Relaxed structures: Pnma Mg2SiO4(101) on R-3m B6As(0001)

1 cell of Mg2SiO4(101) on 2 of B6As(0001), with [010] along [11-20]; the film is strained by +3.2% and −5.0% in the plane and +0.8% along its normal. The learned potential PET-MAD placed the film on the substrate, for up to three pairs of terminations. DFT then relaxed up to 6 Å on each side of the interface, with the rest of the substrate held and the rest of the film rigid, and the same atoms of each slab alone.

The interface (20 As, 120 B, 40 Mg, 80 O and 20 Si atoms), relaxed in r2SCAN+rVV10:
280
Lattice="6.13 0 0 0 10.6175 0 0 0 53.76" pbc="T T F"
B 0 0.933 6.63
B 2.264 4.848 6.63
B 3.87 4.849 6.625
B 3.065 6.242 6.63
B 0.806 10.158 6.625
B 5.329 10.157 6.63
As 3.064 1.768 6.663
As 6.129 7.076 6.663
B 1.479 0.855 7.521
B 4.652 0.855 7.522
B 3.068 3.601 7.516
B 1.587 6.163 7.522
B 4.544 6.164 7.521
B 0.003 8.909 7.516
B 6.129 1.635 8.178
B 1.65 4.491 8.174
B 4.482 4.491 8.171
B 3.064 6.944 8.178
B 1.417 9.8 8.171
B 4.715 9.8 8.174
As 0.001 3.541 8.664
As 3.066 8.85 8.664
B 0.955 0.548 9.235
B 5.174 0.55 9.235
B 3.067 4.204 9.231
B 2.109 5.859 9.235
B 4.02 5.857 9.235
B 0.002 9.512 9.231
B 2.111 1.218 10.387
B 4.018 1.218 10.386
B 3.065 2.868 10.385
B 0.953 6.527 10.386
B 5.176 6.527 10.387
B 0 8.177 10.385
As 0 3.538 11.049
As 3.065 8.847 11.049
B 3.065 0.173 11.459
B 1.682 2.568 11.459
B 4.448 2.568 11.459
B 0 5.482 11.459
B 1.383 7.877 11.459
B 4.747 7.877 11.459
B 1.682 0.971 12.123
B 4.448 0.971 12.123
B 3.065 3.366 12.123
B 1.383 6.28 12.123
B 4.747 6.28 12.123
B 0 8.675 12.123
As 0 0 12.577
As 3.065 5.309 12.577
B 3.065 0.673 13.2
B 2.115 2.318 13.2
B 4.015 2.318 13.2
B 0 5.982 13.2
B 0.95 7.626 13.2
B 5.181 7.626 13.2
B 0.95 2.991 14.342
B 5.181 2.991 14.342
B 0 4.636 14.342
B 2.115 8.3 14.342
B 4.015 8.3 14.342
B 3.065 9.944 14.342
As 0 0 14.965
As 3.065 5.309 14.965
B 0 1.942 15.419
B 1.383 4.338 15.419
B 4.747 4.338 15.419
B 3.065 7.251 15.419
B 1.682 9.646 15.419
B 4.448 9.646 15.419
B 1.383 2.741 16.083
B 4.747 2.741 16.083
B 0 5.136 16.083
B 1.682 8.05 16.083
B 4.448 8.05 16.083
B 3.065 10.445 16.083
As 3.065 1.77 16.537
As 0 7.078 16.537
B 0 2.443 17.159
B 0.95 4.087 17.159
B 5.181 4.087 17.159
B 3.065 7.752 17.159
B 2.115 9.396 17.159
B 4.015 9.396 17.159
B 0 1.096 18.302
B 2.115 4.761 18.302
B 4.015 4.761 18.302
B 3.065 6.405 18.302
B 0.95 10.069 18.302
B 5.181 10.069 18.302
As 3.065 1.77 18.925
As 0 7.078 18.925
B 1.383 0.798 19.378
B 4.747 0.798 19.378
B 3.065 3.712 19.378
B 1.682 6.107 19.378
B 4.448 6.107 19.378
B 0 9.021 19.378
B 0 1.597 20.042
B 1.682 4.51 20.042
B 4.448 4.51 20.042
B 3.065 6.905 20.042
B 1.383 9.819 20.042
B 4.747 9.819 20.042
As 0.006 3.525 20.454
As 3.059 8.847 20.503
B 0.957 0.564 21.14
B 5.182 0.555 21.123
B 3.07 4.22 21.14
B 2.111 5.872 21.101
B 4.005 5.87 21.079
B 0 9.539 21.138
B 0.932 6.557 22.208
B 5.15 6.56 22.163
B 2.133 1.244 22.332
B 4.044 1.226 22.298
B 3.106 2.886 22.34
B 6.107 8.191 22.283
As 0.052 3.517 22.826
As 3.017 8.846 22.905
B 6.073 5.452 23.15
B 4.682 7.847 23.308
B 3.093 0.174 23.388
B 4.533 2.565 23.381
B 1.348 7.84 23.396
B 1.733 2.599 23.457
B 4.631 6.174 23.802
B 1.33 6.167 23.895
B 4.543 0.927 23.997
B 1.713 0.966 24.081
B 3.164 3.408 24.092
B 6.077 8.626 24.058
As 3.003 5.328 24.588
As 0.038 10.569 24.655
B 6.001 5.825 24.805
B 5.126 7.349 24.937
B 0.707 7.329 25.044
B 3.155 0.72 25.073
B 4.112 2.213 25.11
B 2.376 2.293 25.2
Mg 0.154 4.048 26.073
O 4.984 2.525 26.333
O 4.472 7.54 26.253
O 1.833 2.746 26.515
O 1.042 7.425 26.48
Mg 4.095 9.986 26.639
Mg 1.504 0.391 26.817
Mg 2.76 6.403 27.024
Si 5.761 7.716 27.332
O 2.429 9.46 27.47
O 5.638 9.274 27.595
O 0.823 4.62 27.82
O 3.499 4.688 27.781
Si 5.17 1.89 27.883
Si 2.19 3.759 27.936
O 3.998 0.853 28.237
O 0.423 1.097 28.247
O 5.496 6.889 28.709
Mg 5.239 4.849 28.912
O 2.429 7.202 28.865
Si 2.397 8.86 28.918
O 5.182 2.914 29.167
Mg 5.458 10.081 29.299
O 2.247 3.024 29.4
O 1.081 9.163 29.846
O 3.698 9.178 29.864
Mg 3.737 1.833 30.137
Mg 0.714 1.972 30.158
Mg 0.838 7.145 30.213
Mg 3.903 7.216 30.256
O 0.555 5.191 30.725
O 4.08 5.223 30.7
O 5.373 0.703 30.864
O 2.283 0.87 31.165
Mg 2.322 4.341 31.332
Mg 2.319 9.565 31.532
Si 5.382 5.544 31.649
O 5.381 7.185 31.634
O 2.329 7.511 31.628
O 0.989 2.782 32.126
O 3.646 2.782 32.126
Si 5.382 10.585 32.305
Si 2.318 1.887 32.465
O 0.582 9.691 32.645
O 4.054 9.689 32.643
O 2.32 5.286 33.135
Si 2.317 6.927 33.12
O 5.382 4.958 33.155
Mg 5.383 2.91 33.286
Mg 5.381 8.129 33.411
O 5.382 0.984 33.606
O 2.318 1.221 33.935
O 1.006 7.255 34.05
O 3.627 7.257 34.051
Mg 0.785 5.279 34.547
Mg 3.851 5.281 34.548
Mg 0.785 10.587 34.548
Mg 3.85 10.587 34.547
O 0.563 3.305 35.046
O 4.072 3.304 35.045
O 5.382 9.338 35.161
O 2.318 9.577 35.49
Mg 2.318 2.431 35.683
Mg 2.318 7.65 35.809
O 2.317 5.603 35.941
Si 5.382 3.633 35.975
O 5.381 5.274 35.961
O 0.989 0.871 36.453
O 3.646 0.871 36.453
Si 5.382 8.673 36.631
Si 2.318 10.593 36.792
O 0.582 7.78 36.971
O 4.054 7.778 36.97
Si 2.317 5.016 37.447
O 5.382 3.047 37.482
O 2.32 3.374 37.461
Mg 5.383 0.999 37.612
Mg 5.381 6.218 37.738
O 5.382 9.69 37.932
O 2.318 9.928 38.261
O 1.006 5.344 38.376
O 3.627 5.346 38.378
Mg 0.785 3.368 38.874
Mg 3.851 3.37 38.875
Mg 0.785 8.676 38.874
Mg 3.85 8.676 38.874
O 0.563 1.394 39.372
O 4.072 1.393 39.372
O 5.382 7.427 39.488
O 2.318 7.666 39.817
Mg 2.318 0.52 40.009
Mg 2.318 5.739 40.136
Si 5.382 1.722 40.302
O 5.381 3.363 40.287
O 2.317 3.692 40.267
O 0.989 9.577 40.779
O 3.646 9.577 40.779
Si 5.382 6.762 40.958
Si 2.318 8.682 41.118
O 0.582 5.869 41.298
O 4.054 5.867 41.296
O 5.382 1.136 41.808
O 2.32 1.463 41.788
Si 2.317 3.105 41.773
Mg 5.383 9.705 41.939
Mg 5.39 4.3 42.087
O 5.381 7.782 42.248
O 2.316 7.988 42.564
O 1.017 3.435 42.715
O 3.628 3.443 42.688
Mg 0.82 1.439 43.237
Mg 3.84 1.467 43.228
Mg 3.825 6.745 43.17
Mg 0.808 6.759 43.189
O 0.537 10.056 43.647
O 4.046 10.085 43.662
O 5.391 5.59 43.875
O 2.308 5.732 44.177
Mg 2.309 9.278 44.37
Mg 2.366 3.795 44.488
O 5.403 1.394 44.579
Si 5.358 10.375 44.58
O 2.344 1.768 44.685
O 3.636 7.695 45.018
O 1.047 7.718 45.067
Si 5.328 4.873 45.336
O 4.091 3.896 45.526
Si 2.352 6.79 45.453
O 0.539 3.929 45.66
Mg 5.37 7.717 45.853
O 5.369 9.665 46.04
Mg 5.333 2.375 46.248
O 2.228 10.2 46.162
Si 2.434 1.222 46.265
O 5.503 5.94 46.589
O 2.368 6.234 46.937
O 0.983 1.607 47.068
O 3.757 1.609 47.05
Mg 0.595 10.357 47.129
Mg 0.998 5.03 47.182

The strained slab of Pnma Mg2SiO4(101) alone (40 Mg, 80 O and 20 Si atoms), relaxed in r2SCAN+rVV10:
140
Lattice="6.13 0 0 0 10.6175 0 0 0 34.56" pbc="T T F"
O 0.461 6.396 6.828
Mg 0.407 4.202 6.886
O 3.98 7.171 6.912
Mg 3.901 9.094 6.932
O 5.396 2.703 7.044
O 2.113 2.87 7.331
Mg 2.395 6.26 7.742
Si 5.473 7.252 7.668
O 5.618 8.907 7.724
O 2.362 9.65 7.871
Mg 2.231 1.043 7.985
Si 5.362 1.953 8.436
O 3.636 4.786 8.438
O 1.067 4.756 8.627
O 4.085 0.946 8.688
Si 2.386 3.793 8.655
O 0.5 0.972 8.84
O 5.397 6.842 9.275
O 2.288 7.307 9.339
Si 2.309 8.946 9.34
Mg 5.449 10.008 9.522
Mg 5.337 4.818 9.576
O 5.341 2.877 9.816
O 2.371 2.986 10.075
O 3.663 9.216 10.225
O 1.024 9.24 10.293
Mg 0.77 7.198 10.72
Mg 3.869 7.218 10.71
Mg 3.871 1.846 10.776
Mg 0.759 1.884 10.757
O 0.558 5.206 11.277
O 4.068 5.22 11.258
O 5.379 0.635 11.37
O 2.313 0.856 11.712
Mg 2.319 4.335 11.882
O 2.319 7.522 12.146
Mg 2.309 9.56 12.054
Si 5.378 5.545 12.182
O 5.377 7.186 12.168
O 0.985 2.783 12.66
O 3.642 2.783 12.659
Si 5.378 10.585 12.838
Si 2.314 1.888 12.999
O 0.578 9.692 13.178
O 4.05 9.69 13.177
O 5.378 4.959 13.689
O 2.316 5.287 13.668
Si 2.313 6.928 13.654
Mg 5.378 2.911 13.819
Mg 5.377 8.13 13.945
O 5.378 0.984 14.139
O 2.314 1.222 14.469
O 1.002 7.256 14.583
O 3.623 7.258 14.585
Mg 0.781 5.28 15.081
Mg 3.847 5.282 15.082
Mg 0.781 10.588 15.081
Mg 3.846 10.588 15.081
O 0.559 3.306 15.579
O 4.068 3.305 15.579
O 5.378 9.339 15.695
O 2.314 9.578 16.024
Mg 2.314 2.432 16.216
Mg 2.314 7.651 16.343
Si 5.378 3.634 16.509
O 5.377 5.275 16.494
O 2.313 5.604 16.474
O 0.985 0.872 16.986
O 3.642 0.872 16.986
Si 5.378 8.674 17.165
Si 2.314 10.594 17.325
O 0.578 7.781 17.505
O 4.05 7.779 17.503
O 5.378 3.048 18.015
O 2.316 3.375 17.995
Si 2.313 5.017 17.98
Mg 5.378 1 18.146
Mg 5.377 6.218 18.271
O 5.378 9.691 18.466
O 2.314 9.928 18.795
O 1.002 5.345 18.91
O 3.623 5.347 18.911
Mg 0.781 3.369 19.407
Mg 3.847 3.371 19.408
Mg 0.781 8.677 19.408
Mg 3.846 8.677 19.407
O 0.559 1.395 19.906
O 4.068 1.394 19.905
O 5.378 7.428 20.021
O 2.314 7.667 20.35
Mg 2.314 0.521 20.543
Mg 2.314 5.74 20.669
Si 5.378 1.722 20.835
O 5.377 3.364 20.821
O 2.313 3.693 20.801
O 0.985 9.578 21.313
O 3.642 9.578 21.312
Si 5.378 6.763 21.491
Si 2.314 8.683 21.652
O 0.578 5.87 21.831
O 4.05 5.868 21.83
O 5.378 1.137 22.341
O 2.316 1.464 22.321
Si 2.313 3.106 22.307
Mg 5.378 9.706 22.472
Mg 5.386 4.301 22.62
O 5.377 7.782 22.781
O 2.312 7.989 23.098
O 1.013 3.436 23.248
O 3.624 3.444 23.222
Mg 3.821 6.746 23.703
Mg 0.804 6.76 23.722
Mg 0.816 1.44 23.77
Mg 3.836 1.468 23.762
O 0.533 10.057 24.18
O 4.042 10.085 24.195
O 5.387 5.59 24.408
O 2.304 5.733 24.71
Mg 2.305 9.279 24.903
Mg 2.362 3.796 25.021
O 5.399 1.395 25.112
Si 5.354 10.376 25.114
O 2.34 1.769 25.218
O 1.043 7.719 25.601
O 3.632 7.696 25.552
Si 5.324 4.874 25.87
Si 2.348 6.791 25.987
O 4.087 3.897 26.059
O 0.535 3.93 26.194
Mg 5.366 7.718 26.386
O 5.365 9.666 26.574
O 2.225 10.2 26.696
Si 2.43 1.223 26.799
Mg 5.329 2.376 26.782
O 5.499 5.941 27.122
O 2.364 6.235 27.471
O 0.979 1.608 27.602
O 3.753 1.61 27.584
Mg 0.994 5.031 27.716
Mg 0.591 10.358 27.663
